Relaxed structures from a DFT study of interstitial Zn in Si (Fd-3m)

They can include metastable forms and reference structures, such as a clean host or a free molecule. Learned potentials proposed many of the starting structures, and made any amorphous part.

A periodic cell (Si256Zn, charge +2), relaxed in DD-r2SCAN (8.5% exact exchange):
257
Lattice="-10.8755 10.8755 10.8755 10.8755 -10.8755 10.8755 10.8755 10.8755 -10.8755" pbc="T T T"
Si 12.174 9.455 -6.858
Si 13.594 8.111 -5.438
Si 8.145 8.156 -5.441
Si 10.83 10.875 -5.438
Si 8.145 13.595 -5.435
Si 5.436 16.313 -5.437
Si 4.077 4.078 -4.079
Si 9.514 4.073 -4.076
Si 6.792 6.795 -4.076
Si 12.217 6.783 -4.061
Si 9.502 9.498 -4.061
Si 6.788 12.234 -4.079
Si 4.077 14.954 -4.079
Si 2.72 5.438 -2.721
Si 8.155 5.436 -2.721
Si 13.597 5.427 -2.718
Si 10.865 8.146 -2.709
Si 5.435 8.158 -2.721
Si 2.718 10.875 -2.718
Si 8.145 10.878 -2.718
Si 5.433 13.595 -2.718
Si 14.953 1.358 -1.359
Si 6.796 4.077 -1.363
Si 12.232 4.073 -1.357
Si 17.671 4.075 -1.361
Si 4.075 6.8 -1.363
Si 9.506 6.788 -1.35
Si 1.36 9.516 -1.359
Si 6.792 9.513 -1.357
Si 4.077 12.234 -1.359
Si 1.362 14.95 -1.363
Si 6.793 14.952 -1.361
Si 14.942 6.778 -1.341
Si 12.217 9.498 -1.346
Si 9.497 12.224 -1.341
Si 10.877 0.001 0
Si 16.311 -0.001 0
Si 2.721 2.719 -0.011
Si 8.166 2.724 -0.01
Si 13.595 2.717 0
Si 19.03 2.716 -0.002
Si 0.002 5.439 -0.002
Si 5.443 5.447 -0.01
Si 10.878 5.436 0.002
Si 16.319 5.428 0.01
Si 2.72 8.158 0
Si 8.155 8.159 0.002
Si 0.001 10.874 0
Si 5.436 10.876 0
Si 2.717 13.592 0
Si 8.146 13.6 0.01
Si 5.435 16.311 -0.002
Si 2.716 19.031 -0.011
Si 6.816 1.348 1.341
Si 1.341 1.377 1.346
Si 4.067 4.097 1.341
Si 1.37 17.654 1.341
Si 14.953 -1.359 1.359
Si 12.235 1.358 1.359
Si 17.668 1.362 1.357
Si 9.519 4.077 1.361
Si 14.95 4.074 1.363
Si 1.356 6.801 1.357
Si 6.796 6.8 1.361
Si 12.232 6.795 1.364
Si -1.356 9.519 1.363
Si 4.077 9.517 1.359
Si 9.514 9.513 1.364
Si 1.36 12.234 1.359
Si 6.793 12.232 1.363
Si 4.081 14.949 1.357
Si -1.359 14.95 1.361
Si 10.878 -2.717 2.721
Si 16.309 -2.72 2.718
Si 2.718 0 2.674
Si 8.167 0.002 2.718
Si 13.594 0 2.718
Si 19.021 -0.003 2.718
Si -0.01 2.729 2.709
Si 10.879 2.719 2.718
Si 16.31 2.717 2.721
Si 5.498 2.779 2.658
Si -2.721 5.439 2.721
Si 2.721 5.448 2.718
Si 8.166 5.447 2.713
Si 13.595 5.437 2.721
Si 0.001 8.159 2.721
Si 5.438 8.161 2.718
Si 10.877 8.158 2.721
Si -2.719 10.874 2.721
Si 2.718 10.875 2.718
Si 8.156 10.876 2.721
Si -0.001 13.59 2.718
Si 5.436 13.592 2.721
Si 2.716 16.302 2.718
Si -0.061 18.971 2.658
Si 4.139 1.42 4.018
Si 14.953 -4.079 4.079
Si 6.811 -1.378 4.061
Si 12.238 -1.36 4.078
Si 17.664 -1.359 4.079
Si -1.374 1.377 4.061
Si 9.524 1.359 4.079
Si 14.95 1.359 4.078
Si 1.341 4.092 4.061
Si 6.816 4.097 4.089
Si 12.235 4.078 4.079
Si 17.668 4.08 4.075
Si -1.362 6.801 4.075
Si 4.077 6.806 4.079
Si 9.519 6.8 4.081
Si -4.078 9.517 4.079
Si 1.359 9.519 4.078
Si 6.797 9.517 4.079
Si -1.36 12.234 4.079
Si 4.078 12.232 4.078
Si 1.36 14.945 4.079
Si 6.799 14.949 4.075
Si -4.082 14.95 4.081
Si -1.379 17.654 4.089
Si 10.877 -5.438 5.439
Si 16.311 -5.438 5.437
Si 8.167 -2.72 5.441
Si 13.594 -2.72 5.438
Zn 2.718 -0.001 5.438
Si 5.482 0 5.438
Si 10.881 0 5.438
Si 16.307 0 5.438
Si 8.167 2.719 5.435
Si 13.594 2.719 5.438
Si 2.718 2.764 5.438
Si -0.001 5.448 5.441
Si 5.438 5.448 5.435
Si 10.877 5.438 5.437
Si -2.719 8.158 5.439
Si 2.718 8.163 5.438
Si 8.156 8.158 5.437
Si -5.437 10.875 5.438
Si -0.001 10.875 5.438
Si 5.438 10.875 5.438
Si -2.719 13.592 5.437
Si 2.718 13.588 5.438
Si 8.156 13.592 5.439
Si -0.001 16.302 5.435
Si 5.438 16.302 5.441
Si 6.816 -4.098 6.786
Si 12.235 -4.079 6.796
Si 9.524 -1.359 6.797
Si 14.95 -1.36 6.797
Si 6.811 1.377 6.815
Si 12.238 1.359 6.797
Si -1.379 4.097 6.786
Si 4.096 4.092 6.815
Si 9.52 4.08 6.8
Si -4.082 6.8 6.794
Si 1.36 6.806 6.797
Si 6.799 6.801 6.8
Si 12.235 6.796 6.796
Si -1.36 9.517 6.796
Si 4.078 9.519 6.797
Si 9.515 9.516 6.796
Si -4.078 12.234 6.796
Si 1.359 12.232 6.797
Si 6.797 12.234 6.796
Si 4.077 14.945 6.797
Si 4.139 -1.421 6.858
Si 1.298 1.42 6.858
Si 8.166 -5.448 8.163
Si 5.498 -2.78 8.217
Si 10.879 -2.72 8.158
Si 2.719 0 8.202
Si 8.167 -0.003 8.158
Si 5.447 2.729 8.167
Si 10.878 2.717 8.155
Si -0.061 2.779 8.217
Si -2.729 5.447 8.163
Si 2.716 5.448 8.158
Si 8.158 5.439 8.154
Si 13.593 5.437 8.155
Si -5.44 8.158 8.154
Si -0.001 8.161 8.158
Si 5.435 8.159 8.155
Si 10.874 8.155 8.152
Si -2.719 10.876 8.155
Si 2.718 10.875 8.157
Si 8.156 10.874 8.155
Si -5.437 13.595 8.152
Si 0.001 13.592 8.155
Si 5.438 13.59 8.158
Si 9.514 -9.514 9.512
Si 12.232 -6.795 9.512
Si 9.519 -4.077 9.515
Si 6.816 -1.349 9.535
Si 4.096 1.377 9.53
Si 9.52 1.362 9.518
Si 1.37 4.097 9.535
Si 6.806 4.087 9.525
Si -6.795 6.795 9.512
Si -1.359 6.8 9.515
Si 4.081 6.801 9.518
Si 9.517 6.798 9.513
Si -4.077 9.513 9.512
Si 1.36 9.517 9.516
Si 6.793 9.519 9.513
Si -6.798 12.234 9.507
Si -1.356 12.232 9.513
Si 2.721 -2.72 10.886
Si 8.166 -2.725 10.885
Si -0.001 0.002 10.886
Si 5.438 -0.003 10.886
Si 2.716 2.719 10.886
Si 8.158 2.716 10.877
Si -0.006 5.447 10.885
Si 5.435 5.439 10.877
Si 10.869 5.428 10.866
Si -2.718 8.159 10.874
Si 2.717 8.158 10.876
Si 8.146 8.15 10.866
Si -5.437 10.878 10.865
Si 10.874 10.872 10.865
Si 9.506 -6.788 12.226
Si 6.796 -4.077 12.238
Si 4.077 -1.359 12.244
Si 1.36 1.359 12.244
Si 6.799 1.362 12.24
Si -1.359 4.077 12.238
Si 4.081 4.08 12.24
Si -4.069 6.787 12.226
Si 1.362 6.8 12.239
Si 6.793 6.798 12.236
Si -6.78 9.498 12.221
Si -1.355 9.513 12.233
Si 9.497 9.527 12.216
Si 5.438 -2.72 13.599
Si 2.718 0 13.601
Si -0.001 2.719 13.599
Si 5.436 2.717 13.597
Si -2.718 5.436 13.597
Si 2.717 5.438 13.596
Si 8.146 5.428 13.588
Si -5.428 8.146 13.584
Si -6.78 6.783 14.936
Si 4.077 -4.079 14.955
Si 1.359 -1.36 14.957
Si -1.36 1.358 14.955
Si 4.078 1.359 14.957
Si 1.36 4.078 14.955
Si -1.355 6.795 14.951
Si 2.718 -2.72 16.313
Si -0.001 0 16.313
Si 2.718 2.719 16.313
Si 4.078 -1.36 17.67
Si 1.359 1.359 17.67
Si -1.356 4.074 17.67
Si 2.718 0 19.026
Si 0.001 2.717 19.03
Si 1.36 -1.359 20.383

A periodic cell (Si256Zn, charge +1, net moment 1 μB), relaxed in DD-r2SCAN (8.5% exact exchange):
257
Lattice="-10.8755 10.8755 10.8755 10.8755 -10.8755 10.8755 10.8755 10.8755 -10.8755" pbc="T T T"
Si 9.504 6.784 -6.785
Si 8.151 8.152 -5.432
Si 9.515 4.075 -4.076
Si 14.953 4.075 -4.077
Si 6.792 6.793 -4.073
Si 12.229 6.778 -4.058
Si 4.074 9.516 -4.075
Si 9.504 9.505 -4.063
Si 6.775 12.23 -4.056
Si 10.876 2.717 -2.718
Si 16.312 2.717 -2.718
Si 8.159 5.438 -2.718
Si 13.598 5.427 -2.706
Si 5.437 8.159 -2.718
Si 10.878 8.154 -2.71
Si 2.715 10.877 -2.717
Si 8.152 10.878 -2.709
Si 5.424 13.599 -2.706
Si 9.516 1.358 -1.359
Si 14.95 1.36 -1.36
Si 6.8 4.079 -1.36
Si 12.233 4.072 -1.353
Si 4.078 6.8 -1.359
Si 9.515 6.795 -1.355
Si 1.358 9.517 -1.358
Si 6.794 9.515 -1.354
Si 4.071 12.234 -1.352
Si 1.358 14.951 -1.36
Si 2.778 2.778 -0.059
Si 5.445 0.003 -0.002
Si 10.875 0 0.001
Si 8.159 2.719 -0.001
Si 13.593 2.715 0.004
Si 0.002 5.446 -0.002
Si 5.449 5.449 -0.004
Si 10.876 5.436 0.003
Si 2.719 8.159 -0.001
Si 8.159 8.16 0.001
Si -0.001 10.876 0.001
Si 5.435 10.876 0.004
Si 2.714 13.594 0.005
Si 1.418 1.42 1.301
Si 17.658 1.371 1.35
Si 1.369 17.659 1.349
Si 9.517 -1.359 1.361
Si 14.947 -1.36 1.36
Si 6.802 1.359 1.359
Si 12.233 1.358 1.361
Si 4.098 4.099 1.365
Si 9.516 4.078 1.361
Si 14.95 4.081 1.36
Si 1.359 6.803 1.36
Si 6.802 6.803 1.361
Si 12.233 6.797 1.361
Si -1.36 9.518 1.361
Si 4.077 9.516 1.361
Si 9.516 9.517 1.362
Si 1.357 12.233 1.362
Si 6.796 12.234 1.362
Si -1.361 14.95 1.36
Si 4.079 14.95 1.361
Si 5.444 -2.721 2.723
Si 10.874 -2.719 2.72
Zn -0.001 0.003 2.721
Si 2.757 0.001 2.719
Si 8.159 -0.001 2.719
Si 13.591 0 2.72
Si 18.992 0.001 2.721
Si 5.445 2.721 2.716
Si 10.875 2.718 2.72
Si 16.304 2.722 2.723
Si -0.001 2.759 2.72
Si -2.723 5.446 2.723
Si 2.721 5.446 2.717
Si 8.158 5.438 2.718
Si 13.591 5.439 2.721
Si -0.001 8.16 2.719
Si 5.438 8.158 2.718
Si 10.874 8.157 2.72
Si -2.72 10.876 2.719
Si 2.717 10.875 2.72
Si 8.155 10.875 2.72
Si -0.001 13.593 2.719
Si 5.438 13.592 2.722
Si 2.72 16.306 2.723
Si -0.001 18.994 2.72
Si 9.516 -4.078 4.078
Si 14.95 -4.08 4.079
Si 1.418 -1.418 4.138
Si 6.801 -1.36 4.079
Si 12.232 -1.359 4.078
Si 17.657 -1.37 4.091
Si -1.42 1.42 4.14
Si 4.091 1.371 4.09
Si 9.516 1.358 4.078
Si 14.947 1.36 4.08
Si 1.369 4.093 4.091
Si 6.799 4.08 4.079
Si 12.233 4.078 4.078
Si -1.361 6.803 4.08
Si 4.079 6.801 4.079
Si 9.515 6.797 4.078
Si -4.079 9.518 4.078
Si 1.357 9.518 4.078
Si 6.796 9.517 4.078
Si -1.359 12.234 4.078
Si 4.077 12.234 4.079
Si 1.359 14.949 4.08
Si 10.876 -5.437 5.437
Si 16.312 -5.438 5.436
Si 8.159 -2.72 5.439
Si 13.593 -2.715 5.435
Si 5.445 -0.003 5.441
Si 10.874 0 5.438
Si 16.304 0.004 5.442
Si 2.722 2.724 5.443
Si 8.156 2.715 5.435
Si 13.59 2.72 5.44
Si -0.005 5.446 5.441
Si 5.437 5.438 5.436
Si 10.873 5.437 5.436
Si -2.722 8.161 5.44
Si 2.714 8.157 5.435
Si 8.155 8.156 5.436
Si -5.438 10.877 5.436
Si -0.001 10.876 5.438
Si 5.436 10.875 5.437
Si -2.716 13.594 5.434
Si 2.719 13.592 5.44
Si 0.002 16.306 5.441
Si 2.777 -2.778 5.498
Si -0.002 0 5.478
Si -2.781 2.779 5.499
Si 9.515 -6.795 6.795
Si 6.8 -4.079 6.798
Si 12.233 -4.072 6.792
Si 4.098 -1.354 6.818
Si 9.516 -1.359 6.798
Si 1.37 1.371 6.812
Si 6.799 1.36 6.8
Si 12.232 1.359 6.798
Si -1.356 4.099 6.819
Si 4.081 4.082 6.802
Si 9.516 4.073 6.792
Si 14.948 4.079 6.799
Si -4.08 6.801 6.799
Si 1.358 6.801 6.8
Si 6.795 6.797 6.794
Si 12.234 6.796 6.795
Si -1.36 9.517 6.797
Si 4.071 9.517 6.792
Si 9.514 9.516 6.793
Si -4.073 12.234 6.791
Si 1.358 12.234 6.798
Si 6.794 12.236 6.795
Si 13.598 -5.426 8.146
Si 8.151 5.427 8.146
Si 5.425 8.152 8.146
Si 10.871 8.155 8.15
Si -5.427 13.599 8.145
Si 8.158 -5.437 8.158
Si 5.448 -2.724 8.169
Si 10.876 -2.717 8.156
Si 2.721 -0.003 8.165
Si 8.158 -0.001 8.158
Si -0.005 2.721 8.165
Si 5.437 2.717 8.157
Si 10.873 2.717 8.157
Si -2.725 5.45 8.17
Si 2.715 5.438 8.157
Si 13.59 5.438 8.158
Si -5.44 8.159 8.157
Si -0.003 8.159 8.159
Si -2.718 10.877 8.156
Si 2.716 10.875 8.157
Si 8.153 10.873 8.15
Si 9.504 -9.504 9.504
Si 6.792 -6.793 9.513
Si 12.229 -6.777 9.497
Si 4.078 -4.078 9.521
Si 9.515 -4.075 9.515
Si 1.359 -1.359 9.522
Si 6.802 -1.358 9.523
Si -1.362 1.36 9.523
Si 4.079 1.36 9.52
Si 9.515 1.359 9.517
Si -4.081 4.079 9.521
Si 1.358 4.081 9.52
Si 6.796 4.075 9.516
Si -6.795 6.793 9.513
Si -1.36 6.803 9.523
Si 4.073 6.797 9.516
Si 9.52 6.778 9.497
Si -4.076 9.515 9.514
Si 1.358 9.517 9.517
Si 6.776 9.521 9.497
Si -6.778 12.23 9.497
Si 8.096 8.098 10.818
Si 8.151 -8.152 10.873
Si 5.437 -5.437 10.879
Si 2.719 -2.72 10.88
Si 8.159 -2.718 10.879
Si -0.001 0 10.879
Si 5.438 -0.001 10.878
Si -2.722 2.72 10.88
Si 2.714 2.716 10.877
Si 8.154 2.717 10.875
Si -5.439 5.438 10.88
Si -0.003 5.439 10.879
Si 5.425 5.427 10.871
Si 10.871 5.431 10.874
Si -8.154 8.153 10.872
Si -2.72 8.16 10.88
Si 2.715 8.156 10.876
Si 5.429 10.873 10.874
Si 9.504 -6.783 12.225
Si 6.794 -4.074 12.235
Si 4.077 -1.358 12.236
Si 1.357 1.359 12.237
Si 6.796 1.359 12.236
Si -1.36 4.078 12.237
Si 4.071 4.073 12.236
Si -4.076 6.795 12.236
Si 1.357 6.797 12.236
Si 6.776 6.778 12.241
Si -6.784 9.505 12.224
Si 9.456 9.458 12.178
Si 5.435 -2.716 13.596
Si 2.717 0 13.595
Si -0.001 2.719 13.595
Si 5.435 2.717 13.594
Si -2.718 5.437 13.597
Si 2.716 5.437 13.594
Si 8.153 5.431 13.592
Si 5.429 8.155 13.593
Si 6.776 -6.776 14.95
Si 4.071 -4.072 14.954
Si 1.357 -1.359 14.953
Si -1.36 1.359 14.953
Si 4.077 1.359 14.953
Si -4.073 4.073 14.954
Si 1.358 4.078 14.954
Si 6.794 4.076 14.955
Si -6.778 6.777 14.95
Si 5.424 -5.426 16.319
Si 2.714 -2.716 16.313
Si -0.001 0 16.311
Si -2.716 2.716 16.314
Si 2.719 2.72 16.311
Si -5.427 5.427 16.319
Si 4.079 -1.36 17.67
Si 1.359 1.36 17.668
Si 4.078 4.079 17.67
Si 2.72 0.003 19.025
Si 0.002 2.721 19.025
Si 1.369 -1.37 20.378
Si -0.001 0.001 21.713

A periodic cell (Si256Zn), relaxed in DD-r2SCAN (8.5% exact exchange):
257
Lattice="-10.8755 10.8755 10.8755 10.8755 -10.8755 10.8755 10.8755 10.8755 -10.8755" pbc="T T T"
Si 5.438 5.439 -5.44
Si 10.878 5.433 -5.433
Si 8.156 8.157 -5.438
Si 5.432 10.879 -5.433
Si 9.517 4.077 -4.076
Si 14.955 4.074 -4.075
Si 6.797 6.798 -4.078
Si 12.234 6.776 -4.056
Si 4.075 9.518 -4.075
Si 9.509 9.511 -4.062
Si 6.774 12.235 -4.056
Si 10.876 2.717 -2.717
Si 16.314 2.716 -2.716
Si 8.159 5.439 -2.72
Si 13.597 5.425 -2.705
Si 5.438 8.16 -2.72
Si 10.878 8.153 -2.713
Si 2.715 10.877 -2.716
Si 8.151 10.879 -2.713
Si 5.423 13.599 -2.705
Si 9.516 1.358 -1.359
Si 6.8 4.08 -1.361
Si 12.235 4.07 -1.351
Si 4.08 6.801 -1.361
Si 9.518 6.795 -1.357
Si 1.358 9.517 -1.358
Si 6.794 9.518 -1.356
Si 4.069 12.236 -1.35
Si 2.776 2.777 -0.058
Si 5.441 0.003 -0.003
Si 10.875 0 0.002
Si 8.158 2.72 -0.001
Si 13.595 2.713 0.006
Si 0.002 5.442 -0.003
Si 10.876 5.436 0.003
Si 5.449 5.45 -0.003
Si 2.719 8.158 -0.001
Si 8.161 8.161 -0.001
Si -0.001 10.876 0.002
Si 5.434 10.876 0.003
Si 2.712 13.596 0.006
Si 8.153 13.595 0.003
Si 1.414 1.416 1.305
Si 9.515 -1.357 1.362
Si 14.95 -1.361 1.359
Si 6.798 1.36 1.359
Si 12.234 1.357 1.362
Si 17.656 1.365 1.356
Si 4.098 4.099 1.36
Si 9.516 4.077 1.361
Si 14.951 4.081 1.362
Si 1.36 6.799 1.359
Si 6.804 6.805 1.359
Si 12.233 6.798 1.361
Si -1.359 9.516 1.362
Si 4.076 9.517 1.361
Si 9.517 9.518 1.36
Si 1.356 12.235 1.363
Si 6.796 12.234 1.362
Si 4.079 14.952 1.363
Si 1.363 17.658 1.355
Si 5.441 -2.723 2.723
Si 10.874 -2.718 2.72
Zn -0.001 0.002 2.72
Si 2.751 0 2.72
Si 8.155 0 2.72
Si 13.594 0 2.72
Si 18.998 0 2.72
Si 5.441 2.722 2.716
Si 10.874 2.718 2.72
Si 16.307 2.723 2.724
Si -0.002 2.753 2.72
Si -2.724 5.443 2.723
Si 2.721 5.443 2.716
Si 8.158 5.439 2.718
Si 13.591 5.44 2.721
Si -0.002 8.156 2.72
Si 5.438 8.158 2.718
Si 10.874 8.158 2.72
Si -2.719 10.876 2.719
Si 2.716 10.875 2.72
Si 8.156 10.875 2.72
Si -0.001 13.595 2.719
Si 5.438 13.592 2.721
Si 2.721 16.308 2.723
Si -0.002 18.999 2.72
Si 9.515 -4.078 4.078
Si 1.413 -1.415 4.134
Si 6.798 -1.361 4.08
Si 12.234 -1.358 4.077
Si 17.657 -1.364 4.084
Si -1.417 1.415 4.135
Si 4.091 1.365 4.084
Si 9.515 1.357 4.077
Si 14.95 1.361 4.081
Si 1.363 4.094 4.084
Si 6.798 4.08 4.077
Si 12.233 4.078 4.078
Si -1.362 6.8 4.08
Si 4.079 6.799 4.077
Si 9.515 6.798 4.078
Si -4.079 9.517 4.078
Si 1.356 9.516 4.077
Si 6.796 9.516 4.078
Si -1.358 12.235 4.077
Si 4.077 12.234 4.079
Si 1.36 14.952 4.08
Si -1.366 17.658 4.084
Si 10.875 -5.436 5.436
Si 8.157 -2.72 5.44
Si 13.595 -2.714 5.434
Si 5.441 -0.004 5.442
Si 10.874 0 5.438
Si 2.716 2.718 5.438
Si 8.154 2.714 5.434
Si 13.59 2.72 5.44
Si -0.006 5.443 5.443
Si 5.435 5.436 5.436
Si 10.873 5.436 5.436
Si -2.722 8.159 5.44
Si 2.712 8.155 5.433
Si 8.154 8.155 5.436
Si -5.437 10.877 5.436
Si -0.001 10.876 5.437
Si 5.435 10.874 5.437
Si -2.715 13.596 5.433
Si 2.719 13.592 5.44
Si 2.776 -2.777 5.497
Si -0.002 0 5.472
Si -2.779 2.777 5.497
Si 9.517 -6.795 6.796
Si 14.955 -6.795 6.794
Si 6.8 -4.081 6.8
Si 12.235 -4.07 6.79
Si 4.098 -1.36 6.819
Si 9.516 -1.359 6.798
Si 1.363 1.364 6.813
Si 6.797 1.357 6.8
Si 12.232 1.359 6.798
Si -1.361 4.1 6.819
Si 4.076 4.077 6.797
Si 9.514 4.071 6.79
Si 14.948 4.081 6.8
Si -4.082 6.801 6.801
Si 1.356 6.799 6.8
Si 6.793 6.795 6.794
Si 12.231 6.796 6.796
Si -6.797 9.519 6.796
Si -1.36 9.517 6.797
Si 4.069 9.515 6.79
Si 9.513 9.515 6.796
Si -4.071 12.236 6.79
Si 1.358 12.234 6.798
Si 6.794 12.233 6.797
Si 13.597 -5.426 8.145
Si 8.152 5.426 8.145
Si 5.424 8.153 8.145
Si -5.426 13.598 8.145
Si 10.878 -8.153 8.153
Si 8.159 -5.439 8.159
Si 5.449 -2.723 8.17
Si 10.876 -2.717 8.156
Si 2.722 -0.004 8.162
Si 8.157 -0.002 8.159
Si -0.005 2.723 8.162
Si 5.435 2.716 8.156
Si 10.873 2.717 8.156
Si 2.714 5.436 8.156
Si 13.589 5.44 8.159
Si -2.724 5.451 8.171
Si -5.441 8.16 8.159
Si -0.003 8.159 8.159
Si 10.87 8.153 8.153
Si -8.154 10.879 8.153
Si -2.718 10.877 8.156
Si 2.716 10.874 8.156
Si 8.152 10.872 8.153
Si 6.797 -6.798 9.518
Si 12.234 -6.777 9.496
Si 4.079 -4.081 9.521
Si 9.517 -4.077 9.515
Si 1.359 -1.36 9.519
Si 6.804 -1.361 9.525
Si -1.362 1.361 9.519
Si 4.079 1.357 9.519
Si 9.515 1.359 9.517
Si -4.083 4.081 9.521
Si 1.356 4.08 9.519
Si 6.794 4.075 9.514
Si 12.231 4.076 9.515
Si -6.8 6.798 9.518
Si -1.362 6.805 9.525
Si 4.073 6.795 9.515
Si 9.514 6.777 9.496
Si -4.078 9.518 9.515
Si 1.357 9.517 9.517
Si 6.775 9.516 9.496
Si -6.777 12.235 9.496
Si 4.076 12.232 9.515
Si 8.097 8.099 10.819
Si 8.156 -8.157 10.877
Si 5.438 -5.439 10.88
Si 2.719 -2.72 10.879
Si 8.16 -2.72 10.881
Si -0.001 0 10.876
Si 5.438 -0.002 10.878
Si 2.713 2.714 10.875
Si 8.154 2.717 10.875
Si -5.441 5.44 10.88
Si -0.003 5.439 10.879
Si 5.424 5.425 10.872
Si 10.87 5.433 10.873
Si -8.159 8.158 10.877
Si -2.722 8.161 10.882
Si 2.715 8.155 10.875
Si 5.432 10.872 10.873
Si 9.509 -6.782 12.231
Si 6.794 -4.076 12.238
Si 4.076 -1.359 12.237
Si 1.356 1.357 12.236
Si 6.796 1.358 12.236
Si -1.361 4.078 12.237
Si 4.069 4.07 12.234
Si 9.513 4.077 12.235
Si -4.078 6.795 12.239
Si 1.357 6.798 12.236
Si 6.775 6.777 12.236
Si -6.784 9.511 12.23
Si 9.46 9.462 12.181
Si 5.435 -2.716 13.597
Si 2.716 0 13.595
Si -0.001 2.718 13.595
Si 5.435 2.717 13.594
Si -2.718 5.436 13.597
Si 2.715 5.436 13.594
Si 8.151 5.433 13.592
Si 5.431 8.153 13.592
Si 6.774 -6.776 14.955
Si 4.069 -4.07 14.956
Si 1.356 -1.358 14.955
Si -1.359 1.357 14.955
Si 4.076 1.359 14.954
Si -4.072 4.07 14.956
Si 1.357 4.078 14.953
Si 6.794 4.076 14.953
Si -6.778 6.776 14.955
Si 4.076 6.795 14.952
Si 5.423 -5.425 16.319
Si 2.712 -2.714 16.315
Si -0.001 0 16.315
Si -2.715 2.714 16.316
Si 2.719 2.72 16.312
Si -5.427 5.425 16.318
Si 1.359 1.361 17.672
Si 1.363 -1.364 20.378
Si -1.366 1.365 20.378
Si -0.001 0 21.719
